Relaxed surfaces of Ta3MnFe8 (R3m)

Miller indices refer to the conventional cell with roughly a = 4.8 Å, c = 23.6 Å. A slab's termination, or an adsorbate's site, needn't be the most stable one. Unless it was free, the lattice is the bulk crystal's, which may come from another functional.

A (0001) slab (16 Fe, 2 Mn and 6 Ta atoms, net moment 42.2 μB), relaxed in r2SCAN with the first 8 atoms held:
24
Lattice="4.8187 0 0 -2.4093 4.1731 0 0 0 29.1807" pbc="T T F"
Fe 0 0 11.871
Ta 0 2.782 12.454
Fe 1.208 0.697 13.848
Fe 3.611 0.697 13.848
Fe 2.409 2.779 13.848
Mn 0 2.782 15.333
Fe 2.409 1.391 15.815
Ta 0 0 16.243
Mn 0 0 7.551
Fe 0 2.782 7.831
Ta 2.409 1.391 8.49
Fe 0 1.393 9.882
Fe -1.203 3.477 9.882
Fe 1.203 3.477 9.882
Ta 2.409 1.391 11.408
Fe 2.409 0.001 17.779
Fe 1.205 2.086 17.779
Fe 3.614 2.086 17.779
Ta 0 0 19.241
Fe 0 2.782 19.749
Ta 2.409 1.391 20.336
Fe 0 1.373 21.684
Fe -1.22 3.486 21.684
Fe 1.22 3.486 21.684

A (10-11) slab (24 Fe, 3 Mn and 9 Ta atoms, net moment 61.7 μB), relaxed in r2SCAN with the first 12 atoms held:
36
Lattice="4.8187 0 0 -2.4093 8.0044 0 0 0 26.4605" pbc="T T F"
Mn 0 7.373 11.56
Fe 1.205 1.902 11.819
Fe 3.614 1.902 11.819
Fe 2.409 5.911 11.821
Ta 0 4.538 12.06
Fe 0 0.085 12.846
Ta 2.409 3.703 13.62
Fe 0 2.265 13.874
Fe -1.208 6.273 13.871
Fe 1.208 6.273 13.871
Ta 2.409 0.748 14.141
Fe 0 4.447 14.901
Mn 2.409 6.619 7.562
Fe 1.173 1.252 7.745
Fe 3.646 1.252 7.745
Fe 0 5.026 7.692
Ta 2.409 3.771 8.133
Fe 0 7.357 8.699
Ta 0 2.976 9.547
Fe -1.193 5.55 9.75
Fe 1.193 5.55 9.75
Fe 2.409 1.505 9.77
Ta 0 0.021 10.052
Fe 2.409 3.726 10.805
Mn 0 0.082 15.628
Fe 1.21 2.634 15.924
Fe 3.608 2.634 15.924
Fe 0 6.637 15.941
Ta 2.409 5.262 16.155
Fe 2.409 0.804 16.985
Ta 0 4.465 17.718
Ta 0 1.5 17.999
Fe 2.409 2.998 18.046
Fe -1.24 6.985 17.986
Fe 1.24 6.985 17.986
Fe 2.409 5.129 18.981

A (11-20) slab (40 Fe, 5 Mn and 15 Ta atoms, net moment 105.3 μB), relaxed in r2SCAN with the first 24 atoms held:
60
Lattice="8.3462 0 0 2.7821 7.8826 0 0 0 25.745" pbc="T T F"
Fe 2.087 1.564 11.064
Fe 6.26 1.564 11.064
Fe 3.479 5.511 11.061
Fe 7.652 5.511 11.067
Ta 8.346 0.023 12.269
Fe 4.173 1.564 12.269
Ta 8.346 3.024 12.269
Fe 2.782 3.534 12.269
Ta 5.564 4.118 12.269
Fe 9.734 5.511 12.269
Mn 5.564 6.996 12.269
Fe 8.346 7.478 12.269
Fe 2.087 1.564 13.473
Fe 6.26 1.564 13.473
Fe 3.479 5.511 13.476
Fe 7.652 5.511 13.47
Ta 4.173 0.023 14.678
Fe 8.346 1.564 14.678
Ta 4.173 3.024 14.678
Fe 6.955 3.534 14.678
Ta 9.737 4.118 14.678
Fe 5.561 5.511 14.678
Mn 9.737 6.996 14.678
Fe 4.173 7.478 14.678
Fe 2.758 3.548 7.447
Fe 4.178 1.586 7.471
Fe 9.748 5.485 7.464
Fe 8.378 7.47 7.496
Ta 8.389 3.062 7.619
Mn 5.556 6.987 7.603
Ta 8.337 0.032 7.721
Ta 5.532 4.034 7.654
Fe 2.051 1.555 8.57
Fe 6.283 1.566 8.576
Fe 3.501 5.534 8.593
Fe 7.636 5.487 8.584
Ta 4.191 0.03 9.872
Fe 8.342 1.563 9.898
Ta 4.155 3.017 9.857
Fe 6.957 3.532 9.887
Ta 9.734 4.111 9.852
Fe 5.566 5.516 9.876
Mn 9.73 6.984 9.894
Fe 4.178 7.479 9.893
Fe 6.245 1.548 15.924
Fe 2.123 1.562 15.919
Fe 3.464 5.503 15.905
Fe 7.653 5.542 15.929
Ta 8.349 0.027 16.941
Ta 8.388 3.068 17.016
Ta 5.53 4.073 17.01
Mn 5.571 6.994 17.014
Fe 4.175 1.571 17.187
Fe 2.778 3.535 17.189
Fe 9.737 5.507 17.164
Fe 8.359 7.474 17.17
Fe 1.795 1.449 18.282
Fe 6.552 1.763 18.287
Fe 7.469 5.294 18.294
Fe 3.634 5.626 18.266

A (01-18) slab (40 Fe, 5 Mn and 15 Ta atoms, net moment 103.9 μB), relaxed in r2SCAN with the first 24 atoms held:
60
Lattice="4.8187 0 0 0 13.6372 0 0 0 25.8289" pbc="T T F"
Ta 0 0.029 11.018
Fe 1.204 2.622 11.068
Fe 3.614 2.622 11.068
Ta 2.409 5.169 11.054
Ta 0 6.936 11.142
Fe 1.202 9.446 11.073
Fe 3.617 9.446 11.073
Mn 2.409 12.005 11.079
Fe 2.409 0.92 12.275
Fe 0 4.329 12.274
Fe 2.409 7.739 12.282
Fe 0 11.149 12.277
Ta 2.409 10.261 13.43
Ta 0 1.764 13.466
Fe 1.208 6.041 13.485
Fe 3.611 6.041 13.485
Mn 0 8.6 13.491
Fe 1.205 12.854 13.481
Fe 3.614 12.854 13.481
Ta 2.409 3.531 13.555
Fe 2.409 0.924 14.686
Fe 0 4.334 14.694
Fe 2.409 7.744 14.689
Fe 0 11.151 14.687
Fe 2.409 1.132 7.476
Fe 0 4.072 7.494
Fe 2.409 8.148 7.462
Fe 0 10.787 7.459
Fe 1.206 6.03 8.564
Fe 3.613 6.03 8.564
Fe 1.205 12.853 8.583
Fe 3.614 12.853 8.583
Mn 0 1.731 8.72
Ta 2.409 3.425 8.742
Ta 0 8.539 8.734
Ta 2.409 10.385 8.798
Fe 2.409 0.89 9.832
Fe 0 4.335 9.827
Fe 2.409 7.716 9.816
Fe 0 11.168 9.836
Ta 0 6.854 15.819
Fe 1.202 2.637 15.876
Fe 3.617 2.637 15.876
Mn 2.409 5.23 15.88
Fe 1.198 9.445 15.859
Fe 3.621 9.445 15.859
Ta 2.409 11.995 15.877
Ta 0 0.094 15.963
Fe 0 4.34 17.132
Fe 2.409 0.956 17.163
Fe 2.409 7.798 17.2
Fe 0 11.135 17.22
Ta 2.409 3.538 18.021
Ta 0 8.585 18.124
Ta 2.409 10.362 18.123
Mn 0 1.84 18.173
Fe 1.199 6.053 18.262
Fe 3.62 6.053 18.262
Fe 1.203 12.883 18.313
Fe 3.616 12.883 18.313

A (01-15) slab (32 Fe, 4 Mn and 12 Ta atoms, net moment 82.6 μB), relaxed in r2SCAN with the first 18 atoms held:
48
Lattice="4.8187 0 0 2.4093 10.5124 0 0 0 27.18" pbc="T T F"
Fe 1.208 3.142 11.365
Fe 3.611 3.142 11.365
Fe 4.819 8.392 11.362
Ta 2.409 0.715 12.008
Fe 2.409 5.076 12.146
Ta 2.409 9.487 12.328
Fe 4.819 1.758 12.933
Fe 3.614 7.012 12.926
Fe 6.023 7.012 12.926
Ta 4.819 4.476 13.472
Fe 4.819 8.949 13.708
Mn 2.409 2.874 13.913
Fe 1.202 0.381 14.494
Fe 3.617 0.381 14.494
Fe 2.409 5.631 14.491
Ta 2.409 8.467 15.138
Fe 4.819 2.315 15.275
Ta 4.819 6.726 15.457
Fe 2.409 3.595 7.539
Mn 2.409 8.365 7.831
Fe 4.819 0.998 8.177
Fe 3.602 5.876 8.182
Fe 6.035 5.876 8.182
Ta 4.819 3.521 8.943
Fe 4.819 7.762 9.046
Ta 2.409 1.705 9.29
Fe 2.409 4.515 9.774
Fe 3.608 9.79 9.754
Fe 6.029 9.79 9.754
Ta 2.409 7.21 10.37
Fe 4.819 1.206 10.563
Mn 4.819 5.623 10.799
Fe 1.209 4.245 16.049
Fe 3.61 4.245 16.049
Fe 4.819 9.491 16.054
Ta 2.409 1.719 16.58
Fe 2.409 6.188 16.839
Mn 4.819 0.136 16.994
Fe 4.819 2.949 17.719
Fe 3.623 8.099 17.651
Fe 6.015 8.099 17.651
Ta 4.819 5.697 18.165
Fe 4.819 10.069 18.378
Ta 2.409 3.95 18.48
Fe 1.209 1.463 19.134
Fe 3.61 1.463 19.134
Fe 2.409 6.526 19.238
Ta 2.409 9.537 19.409

A (10-14) slab (24 Fe, 3 Mn and 9 Ta atoms, net moment 64.2 μB), relaxed in r2SCAN with the first 14 atoms held:
36
Lattice="4.8187 0 0 0 9.6486 0 0 0 25.1101" pbc="T T F"
Mn 2.409 0.078 10.841
Ta 2.409 4.877 10.859
Fe 0 1.274 11.7
Fe 0 3.684 11.701
Fe 0 6.096 11.701
Fe 0 8.515 11.7
Ta 2.409 7.375 12.501
Ta 2.409 2.425 12.59
Fe 1.202 0.067 13.401
Fe 3.617 0.067 13.401
Fe 1.204 4.887 13.406
Fe 3.614 4.887 13.406
Mn 0 2.484 14.251
Ta 0 7.283 14.269
Ta 0 2.495 7.748
Fe 2.409 6.053 8.247
Fe 2.409 1.253 8.32
Fe 2.409 3.71 8.272
Fe 2.409 8.563 8.285
Ta 0 4.947 9.155
Ta 0 0.046 9.27
Fe 1.209 7.305 9.939
Fe 3.609 7.305 9.939
Fe 1.216 2.479 10.016
Fe 3.603 2.479 10.016
Fe 2.409 3.649 15.11
Fe 2.409 6.11 15.096
Fe 2.409 8.522 15.149
Fe 2.409 1.254 15.16
Ta 0 0.131 15.882
Ta 0 4.81 15.887
Fe 1.17 2.48 16.834
Fe 3.648 2.48 16.834
Fe 1.179 7.274 16.809
Fe 3.639 7.274 16.809
Mn 2.409 4.901 17.454

A (10-17) slab (32 Fe, 4 Mn and 12 Ta atoms, net moment 84.5 μB), relaxed in r2SCAN with the first 19 atoms held:
48
Lattice="4.8187 0 0 -2.4093 12.5279 0 0 0 24.9024" pbc="T T F"
Ta 0 9.299 10.618
Fe 2.409 5.633 10.731
Fe -1.205 11.89 10.734
Fe 1.205 11.89 10.734
Ta 0 1.902 10.912
Fe 2.409 3.305 11.391
Ta 0 4.753 11.812
Fe 2.409 0.984 12.047
Fe -1.208 7.25 12.041
Fe 1.208 7.25 12.041
Mn 2.409 9.808 12.201
Fe 0 11.192 12.701
Ta 0 0.015 13.244
Fe 1.205 2.605 13.36
Fe 3.614 2.605 13.36
Fe 0 8.876 13.357
Ta 2.409 5.146 13.538
Fe 0 6.548 14.016
Ta 2.409 7.997 14.438
Fe 0 5.161 7.512
Fe 0 2.398 8.041
Fe -1.171 8.618 8.09
Fe 1.171 8.618 8.09
Ta 2.409 6.153 8.238
Ta 0 11.177 8.434
Fe 0 0.122 8.702
Ta 2.409 1.5 9.246
Fe 1.192 4.023 9.345
Fe 3.626 4.023 9.345
Fe 2.409 10.301 9.35
Mn 0 6.601 9.675
Fe 2.409 8.001 10.092
Fe 0 4.243 14.667
Fe -1.209 10.489 14.665
Fe 1.209 10.489 14.665
Mn 2.409 0.511 14.787
Fe 0 1.885 15.338
Ta 2.409 3.214 15.763
Fe 1.226 5.851 16.01
Fe 3.593 5.851 16.01
Fe 2.409 12.106 16.031
Ta 0 8.403 16.135
Fe 2.409 9.781 16.722
Ta 0 11.269 16.911
Fe 1.245 1.212 17.297
Fe 3.574 1.212 17.297
Mn 0 3.746 17.252
Fe 2.409 7.523 17.26

A (02-21) slab (40 Fe, 5 Mn and 15 Ta atoms, net moment 105.8 μB), relaxed in r2SCAN with the first 24 atoms held:
60
Lattice="4.8187 0 0 -2.4093 15.8265 0 0 0 25.4207" pbc="T T F"
Mn 0 6.724 10.699
Fe 0 11.128 11.087
Ta 0 15.483 11.472
Fe 0 1.191 11.607
Fe -1.204 9.104 11.607
Fe 1.204 9.104 11.607
Ta 2.409 2.645 11.735
Fe 2.409 7.082 12.127
Ta 2.409 11.587 12.524
Fe 1.208 5.062 12.645
Fe 3.611 5.062 12.645
Fe 0 12.975 12.65
Mn 2.409 14.454 12.777
Fe 0 3.031 13.166
Ta 0 7.386 13.55
Fe 1.204 1.007 13.685
Fe 3.614 1.007 13.685
Fe 2.409 8.921 13.686
Ta 0 10.375 13.814
Fe 0 14.812 14.205
Ta 2.409 3.49 14.603
Fe 0 4.878 14.729
Fe -1.202 12.792 14.724
Fe 1.202 12.792 14.724
Fe -1.233 9.678 7.562
Fe 1.233 9.678 7.562
Fe 0 7.492 7.977
Fe 2.409 13.226 8.434
Fe 1.19 5.479 8.504
Fe 3.629 5.479 8.504
Ta 0 11.906 8.538
Mn 0 14.752 8.708
Fe 2.409 3.411 9.042
Ta 2.409 7.777 9.397
Fe 1.242 1.349 9.541
Fe 3.577 1.349 9.541
Fe 0 9.263 9.522
Ta 2.409 10.748 9.705
Fe 2.409 15.169 10.044
Ta 0 3.816 10.364
Fe 2.409 5.265 10.558
Fe -1.214 13.161 10.568
Fe 1.214 13.161 10.568
Mn 2.409 6.352 14.816
Fe 2.409 10.768 15.246
Ta 2.409 15.119 15.523
Fe -1.194 8.727 15.729
Fe 1.194 8.727 15.729
Fe 2.409 0.806 15.84
Ta 0 2.304 15.877
Fe 0 6.705 16.326
Ta 0 11.147 16.587
Fe 1.239 4.688 16.802
Fe 3.58 4.688 16.802
Mn 0 14.05 16.799
Fe 2.409 12.627 16.911
Fe 2.409 2.628 17.284
Ta 2.409 7.138 17.469
Ta 2.409 9.98 17.764
Fe 0 8.622 17.948
